Relaxed structures from a DFT study of these cases:
- tetrakis(dimethylamido)hafnium adsorbed on a full inhibitor layer of pyrrole (bound by pyrrole → C4H4N* + ½ H2; 4.0 per nm²) on bare Cu(111)
- the reaction Hf(NMe2)4 → Hf(NMe2)3* + NMe2* (Hf(NMe2)4 = tetrakis(dimethylamido)hafnium) at a full inhibitor layer of pyrrole (bound by pyrrole → C4H4N* + ½ H2; 4.0 per nm²) on bare Cu(111)
- the reaction Hf(NMe2)4 → C8H23HfN4* + H* (by C-H scission; Hf(NMe2)4 = tetrakis(dimethylamido)hafnium) at a full inhibitor layer of pyrrole (bound by pyrrole → C4H4N* + ½ H2; 4.0 per nm²) on bare Cu(111)
- the reaction [C4H4N]* + Hf(NMe2)4 → NMe2* + [C4H4N]Hf(NMe2)3* (Hf(NMe2)4 = tetrakis(dimethylamido)hafnium) at a full inhibitor layer of pyrrole (bound by pyrrole → C4H4N* + ½ H2; 4.0 per nm²) on bare Cu(111)
- tetrakis(dimethylamido)hafnium adsorbed on a full inhibitor layer of pyrrole (bound by pyrrole → C4H4N* + ½ H2; 4.0 per nm²), less one molecule per cell, on bare Cu(111)
- the reaction Hf(NMe2)4 → Hf(NMe2)3* + NMe2* (Hf(NMe2)4 = tetrakis(dimethylamido)hafnium) at a full inhibitor layer of pyrrole (bound by pyrrole → C4H4N* + ½ H2; 4.0 per nm²), less one molecule per cell, on bare Cu(111)
- the reaction [C4H4N]* + Hf(NMe2)4 → NMe2* + [C4H4N]Hf(NMe2)3* (Hf(NMe2)4 = tetrakis(dimethylamido)hafnium) at a full inhibitor layer of pyrrole (bound by pyrrole → C4H4N* + ½ H2; 4.0 per nm²), less one molecule per cell, on bare Cu(111)
- the reaction Hf(NMe2)4 → C8H23HfN4* + H* (by C-H scission; Hf(NMe2)4 = tetrakis(dimethylamido)hafnium) at a full inhibitor layer of pyrrole (bound by pyrrole → C4H4N* + ½ H2; 4.0 per nm²), less one molecule per cell, on bare Cu(111)

They can include metastable forms and reference structures, such as a clean host or a free molecule. Learned potentials proposed many of the starting structures, and made any amorphous part.

A slab (C28Cu108H44HfN9), relaxed in r2SCAN+rVV10 with the first 54 atoms held:
190
Lattice="13.0813 0 0 -6.5407 11.3288 0 0 0 27.5" pbc="T T F"
Cu 2.907 0 6
Cu 7.267 0 6
Cu 11.628 0 6
Cu 0.727 1.259 6
Cu 5.087 1.259 6
Cu 9.448 1.259 6
Cu -1.454 2.518 6
Cu 2.907 2.518 6
Cu 7.267 2.518 6
Cu 0.727 3.776 6
Cu 5.087 3.776 6
Cu 9.448 3.776 6
Cu -1.454 5.035 6
Cu 2.907 5.035 6
Cu 7.267 5.035 6
Cu -3.634 6.294 6
Cu 0.727 6.294 6
Cu 5.087 6.294 6
Cu -1.454 7.553 6
Cu 2.907 7.553 6
Cu 7.267 7.553 6
Cu -3.634 8.811 6
Cu 0.727 8.811 6
Cu 5.087 8.811 6
Cu -5.814 10.07 6
Cu -1.453 10.07 6
Cu 2.907 10.07 6
Cu 1.454 0 8.055
Cu 5.814 0 8.055
Cu 10.174 0 8.055
Cu -0.727 1.259 8.055
Cu 3.634 1.259 8.055
Cu 7.994 1.259 8.055
Cu 1.454 2.518 8.055
Cu 5.814 2.518 8.055
Cu 10.174 2.518 8.055
Cu -0.727 3.776 8.055
Cu 3.634 3.776 8.055
Cu 7.994 3.776 8.055
Cu -2.907 5.035 8.055
Cu 1.454 5.035 8.055
Cu 5.814 5.035 8.055
Cu -0.727 6.294 8.055
Cu 3.634 6.294 8.055
Cu 7.994 6.294 8.055
Cu -2.907 7.553 8.055
Cu 1.454 7.553 8.055
Cu 5.814 7.553 8.055
Cu -5.087 8.811 8.055
Cu -0.727 8.811 8.055
Cu 3.634 8.811 8.055
Cu -2.907 10.07 8.055
Cu 1.454 10.07 8.055
Cu 5.814 10.07 8.055
Cu 6.522 3.761 10.05
Cu 2.173 1.247 10.065
Cu 6.537 1.217 10.096
Cu -0.012 2.488 10.114
Cu 4.351 2.505 10.075
Cu 8.729 2.497 10.1
Cu 10.894 3.741 10.133
Cu 2.162 3.771 10.068
Cu -0.013 5.04 10.129
Cu 4.342 5.036 10.063
Cu 8.715 5.028 10.1
Cu -2.22 6.263 10.125
Cu 2.15 6.291 10.134
Cu 6.535 6.311 10.089
Cu 0.005 7.514 10.095
Cu 8.717 7.532 10.081
Cu 4.348 7.558 10.101
Cu -2.159 8.807 10.069
Cu 2.188 8.814 10.102
Cu 6.559 8.797 10.134
Cu -4.364 10.066 10.05
Cu 0.004 10.067 10.114
Cu 4.356 10.05 10.147
Cu -2.19 11.314 10.143
Cu 6.498 11.318 10.11
Cu 8.717 0.013 10.185
Cu 10.894 1.222 10.177
Cu 7.195 2.523 12.031
Cu 7.185 4.991 12.042
Cu -3.6 8.831 12.01
Cu 5.037 1.318 12.116
Cu 2.886 2.534 12.094
Cu 0.746 3.752 12.097
Cu 5.047 3.786 12.104
Cu 9.365 3.829 12.129
Cu 2.918 5.002 12.092
Cu 5.065 6.243 12.091
Cu -1.475 7.523 12.065
Cu 2.915 7.528 12.149
Cu 0.707 8.756 12.063
Cu -5.755 10.063 12.11
Cu 2.905 0.003 12.159
Cu 0.768 1.231 12.161
Cu -1.368 2.485 12.176
Cu -1.481 5.018 12.153
Cu 9.42 6.295 12.238
Cu 7.326 7.517 12.197
Cu 5.167 8.696 12.151
Cu -1.466 10.023 12.18
Cu 2.846 10.035 12.167
Cu 0.698 11.308 12.237
Cu 9.418 1.313 12.255
Cu 0.72 6.262 12.292
Cu 5.089 11.242 12.257
H -5.09 11.276 13.114
N 8.283 7.014 13.957
N 9.819 2.188 14.061
N 4.703 10.423 14.117
N 0.761 6.207 14.229
C 11.174 2.301 14.323
C 9.298 3.444 14.298
H -3.252 8.457 14.289
C 5.291 9.185 14.302
C 3.347 10.225 14.314
N 0.15 11.234 14.255
C 6.14 1.129 14.436
H 11.746 1.387 14.42
H 8.228 3.599 14.351
H 6.368 9.096 14.409
C -0.887 10.322 14.401
H 2.684 11.072 14.428
H 6.759 2.016 14.456
H 6.754 5.603 14.454
H -0.66 9.269 14.514
H 4.073 1.882 14.631
H 2.641 5.255 14.565
C 4.32 8.215 14.628
C 3.077 8.88 14.636
C 4.756 1.042 14.706
C 10.298 4.334 14.738
H -1.123 7.099 14.689
C -4.002 7.824 14.747
C -2.094 10.981 14.675
H 0.591 1.959 14.825
C -1.586 3.605 14.754
C 7.488 6.302 14.835
H -3.055 10.519 14.84
H 4.514 7.19 14.907
H 2.121 8.462 14.923
H 2.169 2.917 14.98
C 1.737 5.649 15.016
H -0.623 3.973 15.083
H -2.934 5.353 15.064
C -0.21 6.668 15.079
C 1.595 2.029 15.237
H 5.343 4.167 15.495
H 0.227 0.086 15.908
N 2.068 1.137 16.021
H -4.857 10.399 15.964
C 7.771 6.652 16.139
C -4.282 7.626 16.083
H 3.802 3.906 16.33
C -5.315 11.317 16.342
C 1.392 5.753 16.355
C 0.137 6.408 16.395
C 4.888 4.009 16.489
H 7.447 3.16 16.641
H -3.791 8.108 16.917
H -0.06 11.237 16.867
H 7.3 6.253 17.024
H 5.017 4.934 17.071
Hf 4.037 1.374 17.185
N 5.421 2.848 17.169
H 1.978 5.419 17.199
H -0.505 9.574 17.247
H -0.449 6.645 17.27
H -5.391 11.226 17.428
C 6.811 2.977 17.521
C -0.473 10.594 17.652
H 0.824 2.308 17.845
H 7.17 2.068 18.008
N -1.789 11.052 18.072
H 6.976 3.817 18.212
H 0.234 10.603 18.492
N 2.763 2.05 18.631
C 1.378 2.436 18.774
H -2.415 9.207 18.881
H 1.286 3.494 19.062
C -2.32 10.265 19.163
H -3.305 10.633 19.454
H 0.874 1.849 19.557
H 4.538 2.043 19.789
C 3.489 2.35 19.86
H -1.663 10.306 20.044
H 3.475 3.425 20.088
H 3.052 1.818 20.716

A slab (C28Cu108H44HfN9), relaxed in r2SCAN+rVV10 with the first 54 atoms held:
190
Lattice="13.0813 0 0 -6.5407 11.3288 0 0 0 27.5" pbc="T T F"
Cu 2.907 0 6
Cu 7.267 0 6
Cu 11.628 0 6
Cu 0.727 1.259 6
Cu 5.087 1.259 6
Cu 9.448 1.259 6
Cu -1.454 2.518 6
Cu 2.907 2.518 6
Cu 7.267 2.518 6
Cu 0.727 3.776 6
Cu 5.087 3.776 6
Cu 9.448 3.776 6
Cu -1.454 5.035 6
Cu 2.907 5.035 6
Cu 7.267 5.035 6
Cu -3.634 6.294 6
Cu 0.727 6.294 6
Cu 5.087 6.294 6
Cu -1.454 7.553 6
Cu 2.907 7.553 6
Cu 7.267 7.553 6
Cu -3.634 8.811 6
Cu 0.727 8.811 6
Cu 5.087 8.811 6
Cu -5.814 10.07 6
Cu -1.453 10.07 6
Cu 2.907 10.07 6
Cu 1.454 0 8.055
Cu 5.814 0 8.055
Cu 10.174 0 8.055
Cu -0.727 1.259 8.055
Cu 3.634 1.259 8.055
Cu 7.994 1.259 8.055
Cu 1.454 2.518 8.055
Cu 5.814 2.518 8.055
Cu 10.174 2.518 8.055
Cu -0.727 3.776 8.055
Cu 3.634 3.776 8.055
Cu 7.994 3.776 8.055
Cu -2.907 5.035 8.055
Cu 1.454 5.035 8.055
Cu 5.814 5.035 8.055
Cu -0.727 6.294 8.055
Cu 3.634 6.294 8.055
Cu 7.994 6.294 8.055
Cu -2.907 7.553 8.055
Cu 1.454 7.553 8.055
Cu 5.814 7.553 8.055
Cu -5.087 8.811 8.055
Cu -0.727 8.811 8.055
Cu 3.634 8.811 8.055
Cu -2.907 10.07 8.055
Cu 1.454 10.07 8.055
Cu 5.814 10.07 8.055
Cu 6.522 3.763 10.049
Cu -4.365 10.064 10.05
Cu 2.173 1.248 10.065
Cu 6.535 1.219 10.096
Cu -0.007 2.489 10.11
Cu 4.353 2.501 10.081
Cu 8.735 2.497 10.103
Cu 10.893 3.74 10.134
Cu 2.164 3.77 10.072
Cu -0.014 5.035 10.134
Cu 4.34 5.037 10.061
Cu 8.715 5.025 10.103
Cu -2.218 6.259 10.128
Cu 2.148 6.29 10.135
Cu 6.535 6.311 10.091
Cu 0.003 7.512 10.094
Cu 8.715 7.531 10.085
Cu 4.348 7.557 10.101
Cu -2.165 8.799 10.058
Cu 2.188 8.811 10.103
Cu 6.56 8.796 10.138
Cu 0.01 10.066 10.105
Cu 4.355 10.05 10.146
Cu -2.191 11.32 10.139
Cu 6.5 11.317 10.113
Cu 8.714 0.015 10.189
Cu 10.896 1.22 10.174
Cu 7.207 2.527 12.021
Cu 7.187 4.992 12.048
Cu -3.595 8.83 12.016
Cu 5.04 1.311 12.139
Cu 2.889 2.532 12.099
Cu 0.753 3.747 12.107
Cu 5.049 3.788 12.093
Cu 9.362 3.825 12.142
Cu 2.918 5.001 12.096
Cu 5.063 6.243 12.089
Cu -1.48 7.525 12.068
Cu 5.165 8.697 12.149
Cu 0.702 8.756 12.065
Cu -1.462 10.015 12.126
Cu -5.751 10.065 12.116
Cu 2.909 0 12.156
Cu 0.772 1.23 12.16
Cu -1.36 2.481 12.159
Cu -1.486 5.011 12.164
Cu 9.417 6.294 12.234
Cu 2.912 7.526 12.153
Cu 7.323 7.516 12.205
Cu 2.837 10.034 12.164
Cu 0.687 11.303 12.243
Cu 9.429 1.307 12.264
Cu 0.715 6.259 12.283
Cu 5.086 11.236 12.259
H -5.079 11.299 13.119
N 8.206 7.004 13.975
N 9.892 2.147 14.086
N 4.674 10.414 14.115
N 6.622 0.013 14.239
N 0.712 6.238 14.218
H 6.573 2.144 14.321
C 11.252 2.311 14.294
C 9.337 3.391 14.307
H -3.335 8.456 14.298
C 5.263 9.177 14.3
C 3.317 10.213 14.305
C 5.998 1.228 14.356
H 11.871 1.427 14.393
H 8.267 3.507 14.41
H 6.338 9.087 14.41
H 2.656 11.061 14.423
H 6.709 5.558 14.483
C -0.866 10.404 14.534
H 2.573 5.269 14.612
H -1.163 7.178 14.621
C 4.293 8.203 14.619
C 3.048 8.865 14.623
H -0.595 9.358 14.604
C 4.641 1.079 14.689
H 3.907 1.871 14.738
C -1.535 3.641 14.664
C 10.322 4.331 14.674
C -4.047 7.784 14.762
H -0.572 4.046 14.947
C 7.461 6.244 14.858
H 4.488 7.178 14.897
H 2.094 8.441 14.908
C -2.098 11 14.857
H -2.932 5.35 14.989
C 1.688 5.728 15.037
C -0.25 6.769 15.038
H -3.034 10.478 14.987
H -5.043 10.541 15.309
H 0.61 2.107 15.649
C 1.638 2.016 16.004
H 5.537 3.406 16.033
H 2.242 2.919 16.053
C -4.256 7.52 16.1
C 7.809 6.535 16.16
C -5.273 11.055 16.246
H -6.333 11.324 16.227
N 2.129 0.9 16.371
C 1.354 5.939 16.366
C 0.104 6.604 16.366
H 4.206 4.496 16.456
H 1.097 10.187 16.515
H 8.138 1.216 16.585
C 4.962 3.81 16.869
H -3.731 7.971 16.931
H 7.388 6.091 17.05
H -5.072 10.361 17.06
Hf 4.445 0.778 17.248
H 1.946 5.672 17.228
H -0.475 6.904 17.227
H -0.389 9.56 17.229
N 6.414 0.322 17.426
C 0.404 10.302 17.359
C 7.504 1.281 17.482
H 5.645 4.412 17.483
H 7.125 2.301 17.564
N 4.349 2.752 17.652
H 0.957 10.046 18.275
H 8.148 1.093 18.352
H 2.755 3.92 18.416
H 1.736 0.721 18.806
C 3.594 3.3 18.764
N -2.923 11.083 18.809
H -1.202 9.954 19.269
H 3.19 2.504 19.391
H 4.23 3.932 19.398
H -4.835 10.38 19.397
C -4.242 11.307 19.372
H -2.736 9.139 19.627
C -2.217 10.109 19.626
H 2.374 0.337 20.409
H -2.155 10.444 20.671

A slab (C20Cu108H20N5), relaxed in r2SCAN+rVV10 with the first 54 atoms held:
153
Lattice="13.0813 0 0 -6.5407 11.3288 0 0 0 25" pbc="T T F"
Cu 2.907 0 6
Cu 7.267 0 6
Cu 11.628 0 6
Cu 0.727 1.259 6
Cu 5.087 1.259 6
Cu 9.448 1.259 6
Cu -1.454 2.518 6
Cu 2.907 2.518 6
Cu 7.267 2.518 6
Cu 0.727 3.776 6
Cu 5.087 3.776 6
Cu 9.448 3.776 6
Cu -1.454 5.035 6
Cu 2.907 5.035 6
Cu 7.267 5.035 6
Cu -3.634 6.294 6
Cu 0.727 6.294 6
Cu 5.087 6.294 6
Cu -1.454 7.553 6
Cu 2.907 7.553 6
Cu 7.267 7.553 6
Cu -3.634 8.811 6
Cu 0.727 8.811 6
Cu 5.087 8.811 6
Cu -5.814 10.07 6
Cu -1.453 10.07 6
Cu 2.907 10.07 6
Cu 1.454 0 8.056
Cu 5.814 0 8.056
Cu 10.174 0 8.056
Cu -0.727 1.259 8.056
Cu 3.634 1.259 8.056
Cu 7.994 1.259 8.056
Cu 1.454 2.518 8.056
Cu 5.814 2.518 8.056
Cu 10.174 2.518 8.056
Cu -0.727 3.776 8.056
Cu 3.634 3.776 8.056
Cu 7.994 3.776 8.056
Cu -2.907 5.035 8.056
Cu 1.454 5.035 8.056
Cu 5.814 5.035 8.056
Cu -0.727 6.294 8.056
Cu 3.634 6.294 8.056
Cu 7.994 6.294 8.056
Cu -2.907 7.553 8.056
Cu 1.454 7.553 8.056
Cu 5.814 7.553 8.056
Cu -5.087 8.811 8.056
Cu -0.727 8.811 8.056
Cu 3.634 8.811 8.056
Cu -2.907 10.07 8.056
Cu 1.454 10.07 8.056
Cu 5.814 10.07 8.056
Cu 6.523 3.761 10.048
Cu 2.177 1.243 10.075
Cu 6.528 1.221 10.107
Cu -0.016 2.504 10.086
Cu 4.356 2.492 10.091
Cu 8.729 2.494 10.104
Cu 10.893 3.74 10.136
Cu 2.164 3.769 10.072
Cu -0.018 5.034 10.133
Cu 4.342 5.035 10.058
Cu 8.716 5.026 10.096
Cu -2.218 6.255 10.131
Cu 2.151 6.295 10.13
Cu 6.535 6.31 10.086
Cu -0.001 7.514 10.088
Cu 8.72 7.535 10.085
Cu 4.342 7.559 10.104
Cu -2.162 8.811 10.075
Cu 2.185 8.813 10.101
Cu 6.55 8.782 10.112
Cu -4.359 10.07 10.062
Cu 0.001 10.066 10.114
Cu 4.354 10.052 10.143
Cu -2.165 11.323 10.149
Cu 6.497 11.315 10.111
Cu 8.712 0.016 10.18
Cu 10.894 1.22 10.169
Cu 7.208 2.531 12.033
Cu 7.185 4.992 12.038
Cu -3.613 8.847 12.033
Cu 2.907 0.002 12.138
Cu 0.767 1.218 12.102
Cu 2.873 2.519 12.1
Cu 0.751 3.747 12.104
Cu 5.044 3.798 12.086
Cu 9.363 3.825 12.133
Cu 2.915 5.002 12.088
Cu 5.061 6.248 12.085
Cu -1.488 7.521 12.063
Cu 5.169 8.701 12.143
Cu 0.706 8.753 12.058
Cu -5.754 10.064 12.074
Cu 5.03 1.344 12.207
Cu -1.348 2.473 12.153
Cu -1.488 5.004 12.186
Cu 0.713 6.259 12.247
Cu 9.413 6.299 12.232
Cu 2.911 7.529 12.171
Cu 7.317 7.523 12.193
Cu -1.465 10.011 12.192
Cu 2.848 10.038 12.15
Cu 0.708 11.316 12.222
Cu 9.448 1.305 12.261
Cu 5.122 11.235 12.272
N 8.226 6.954 13.923
N 6.596 0.027 14.133
N 9.95 2.143 14.061
N 4.66 10.39 14.089
N 0.714 6.22 14.164
C 5.951 1.233 14.298
C 11.31 2.307 14.274
C 9.395 3.392 14.265
H -3.383 8.465 14.305
C 5.257 9.158 14.282
C 3.302 10.184 14.273
H 11.931 1.432 14.416
H 6.523 2.15 14.363
H 8.327 3.501 14.391
H 6.751 5.463 14.388
H 6.33 9.084 14.418
C -0.904 10.386 14.36
H 2.64 11.029 14.408
H -0.6 9.355 14.5
C 4.597 1.044 14.632
C -1.473 3.643 14.621
C 10.383 4.337 14.617
H 2.52 5.142 14.562
H -1.116 7.246 14.576
C 4.289 8.178 14.591
C 3.039 8.833 14.586
C -4.087 7.769 14.741
C -2.141 10.976 14.685
C 7.466 6.177 14.783
H 3.887 1.811 14.904
H -0.512 4.029 14.933
H -2.873 5.354 14.939
H 4.487 7.158 14.885
H 2.089 8.411 14.889
C 1.664 5.656 14.983
C -0.224 6.792 14.989
H -3.043 10.469 14.995
C 7.748 6.49 16.094
C 8.734 7.507 16.068
C 1.337 5.872 16.31
C 0.124 6.6 16.314
H -3.882 7.985 16.916
H 7.302 6.041 16.968
H 1.902 5.545 17.169
H -0.436 6.931 17.176

A slab (C28Cu108H44HfN9), relaxed in r2SCAN+rVV10 with the first 54 atoms held:
190
Lattice="13.0813 0 0 -6.5407 11.3288 0 0 0 27.5" pbc="T T F"
Cu 2.907 0 6
Cu 7.267 0 6
Cu 11.628 0 6
Cu 0.727 1.259 6
Cu 5.087 1.259 6
Cu 9.448 1.259 6
Cu -1.454 2.518 6
Cu 2.907 2.518 6
Cu 7.267 2.518 6
Cu 0.727 3.776 6
Cu 5.087 3.776 6
Cu 9.448 3.776 6
Cu -1.454 5.035 6
Cu 2.907 5.035 6
Cu 7.267 5.035 6
Cu -3.634 6.294 6
Cu 0.727 6.294 6
Cu 5.087 6.294 6
Cu -1.454 7.553 6
Cu 2.907 7.553 6
Cu 7.267 7.553 6
Cu -3.634 8.811 6
Cu 0.727 8.811 6
Cu 5.087 8.811 6
Cu -5.814 10.07 6
Cu -1.453 10.07 6
Cu 2.907 10.07 6
Cu 1.454 0 8.055
Cu 5.814 0 8.055
Cu 10.174 0 8.055
Cu -0.727 1.259 8.055
Cu 3.634 1.259 8.055
Cu 7.994 1.259 8.055
Cu 1.454 2.518 8.055
Cu 5.814 2.518 8.055
Cu 10.174 2.518 8.055
Cu -0.727 3.776 8.055
Cu 3.634 3.776 8.055
Cu 7.994 3.776 8.055
Cu -2.907 5.035 8.055
Cu 1.454 5.035 8.055
Cu 5.814 5.035 8.055
Cu -0.727 6.294 8.055
Cu 3.634 6.294 8.055
Cu 7.994 6.294 8.055
Cu -2.907 7.553 8.055
Cu 1.454 7.553 8.055
Cu 5.814 7.553 8.055
Cu -5.087 8.811 8.055
Cu -0.727 8.811 8.055
Cu 3.634 8.811 8.055
Cu -2.907 10.07 8.055
Cu 1.454 10.07 8.055
Cu 5.814 10.07 8.055
Cu 4.368 -0.001 10.085
Cu 13.071 0.006 10.144
Cu 2.164 1.247 10.105
Cu 6.534 1.237 10.088
Cu 10.902 1.224 10.125
Cu -0.006 2.488 10.106
Cu 8.731 2.515 10.087
Cu 2.181 3.739 10.084
Cu 6.527 3.766 10.06
Cu 10.891 3.773 10.144
Cu 4.357 5.018 10.056
Cu 8.724 5.014 10.105
Cu -0.006 5.057 10.12
Cu -2.195 6.272 10.088
Cu 2.163 6.282 10.1
Cu 6.544 6.301 10.098
Cu 0.014 7.529 10.098
Cu 8.692 7.514 10.129
Cu 4.346 7.554 10.106
Cu -2.184 8.79 10.055
Cu 2.193 8.81 10.127
Cu 6.525 8.788 10.103
Cu -4.374 10.047 10.055
Cu 0.01 10.071 10.112
Cu 4.352 10.079 10.121
Cu 4.34 2.47 10.161
Cu 2.157 11.308 10.156
Cu 7.253 2.54 12.029
Cu 0.703 3.798 12.043
Cu 2.936 4.978 12.048
Cu -3.614 11.239 12.042
Cu 9.438 1.275 12.104
Cu 11.622 2.504 12.126
Cu 5.081 3.763 12.105
Cu 7.222 5.015 12.073
Cu 5.057 6.256 12.075
Cu -1.462 7.55 12.058
Cu 2.918 7.527 12.14
Cu -3.62 8.775 12.074
Cu 0.712 8.82 12.105
Cu 5.062 8.81 12.124
Cu -5.777 10.036 12.065
Cu -1.481 9.998 12.067
Cu 0.753 1.226 12.243
Cu 5.086 1.206 12.217
Cu 2.922 2.49 12.249
Cu 9.397 3.743 12.217
Cu -1.433 5.054 12.173
Cu 0.754 6.293 12.248
Cu 9.466 6.257 12.153
Cu 7.24 7.537 12.237
Cu 2.874 10.085 12.237
Cu 5.13 11.316 12.248
Cu 7.25 0.044 12.263
N 1.836 1.836 13.804
N 6.142 0.62 13.938
H 0.673 3.608 14.073
N 1.218 6.696 14.1
H 2.976 0.064 14.154
C 9.079 4.954 14.24
N 7.133 7.644 14.163
H 5.111 9.027 14.21
C 4.578 9.982 14.207
H 8.048 5.283 14.315
H 3.154 5.794 14.317
H -0.845 9.89 14.332
H 6.463 2.702 14.39
C -2.849 5.798 14.391
C 9.54 3.639 14.478
H -2.859 6.875 14.492
C 3.172 10.154 14.461
C 1.247 2.861 14.645
H 5.585 6.226 14.578
H -4.384 9.049 14.558
H 2.437 9.365 14.566
C 5.182 11.213 14.558
H 12.779 0.065 14.705
C 2.496 0.888 14.703
H 8.932 2.763 14.657
C -1.79 4.944 14.733
C 2.429 6.486 14.73
H -0.513 7.804 14.665
C -0.756 10.884 14.749
C 6.209 1.724 14.78
N 10.868 3.653 14.843
C 0.495 7.517 14.93
C 9.582 0.119 14.986
H -0.786 5.224 15.017
C 6.342 6.882 14.991
C 7.975 8.36 14.981
N 10.786 0.744 15.077
H 2.005 3.4 15.225
H 8.677 0.59 15.35
H 3.282 1.378 15.29
H 1.776 0.435 15.404
H 0.541 2.404 15.365
C 2.46 7.148 15.947
C 5.891 1.358 16.07
C 1.219 7.806 16.077
C -0.91 11.295 16.053
C 6.686 7.099 16.314
C 7.736 8.047 16.307
H 3.281 7.151 16.648
Hf 11.277 2.332 16.719
H 5.839 2.015 16.924
H 8.985 4.428 16.929
H 1.119 4.844 16.948
H 0.89 8.421 16.901
H -1.181 10.671 16.891
H 4.425 10.487 16.955
H 7.59 3.374 17.095
H 6.231 6.636 17.177
H -4.831 8.456 17.163
H 6.128 10.072 17.191
H 1.301 3.123 17.351
H -1.042 5.943 17.405
N 9.437 2.45 17.54
C 8.57 3.614 17.526
N -0.673 3.854 17.512
C 0.762 4.035 17.604
C 5.293 10.663 17.591
N 12.16 0.749 17.698
H 7.888 1.075 17.958
H -2.411 4.973 17.97
C -1.325 5.06 17.999
H 1.072 0.428 18.368
H 9.52 0.516 18.361
C 8.865 1.386 18.351
H 8.401 3.999 18.543
H 1.051 4.311 18.63
H 5.056 10.254 18.585
C 0.13 0.898 18.695
H 0.321 1.944 18.915
H -1.041 5.264 19.042
H 8.72 1.713 19.391
H -0.159 0.407 19.635
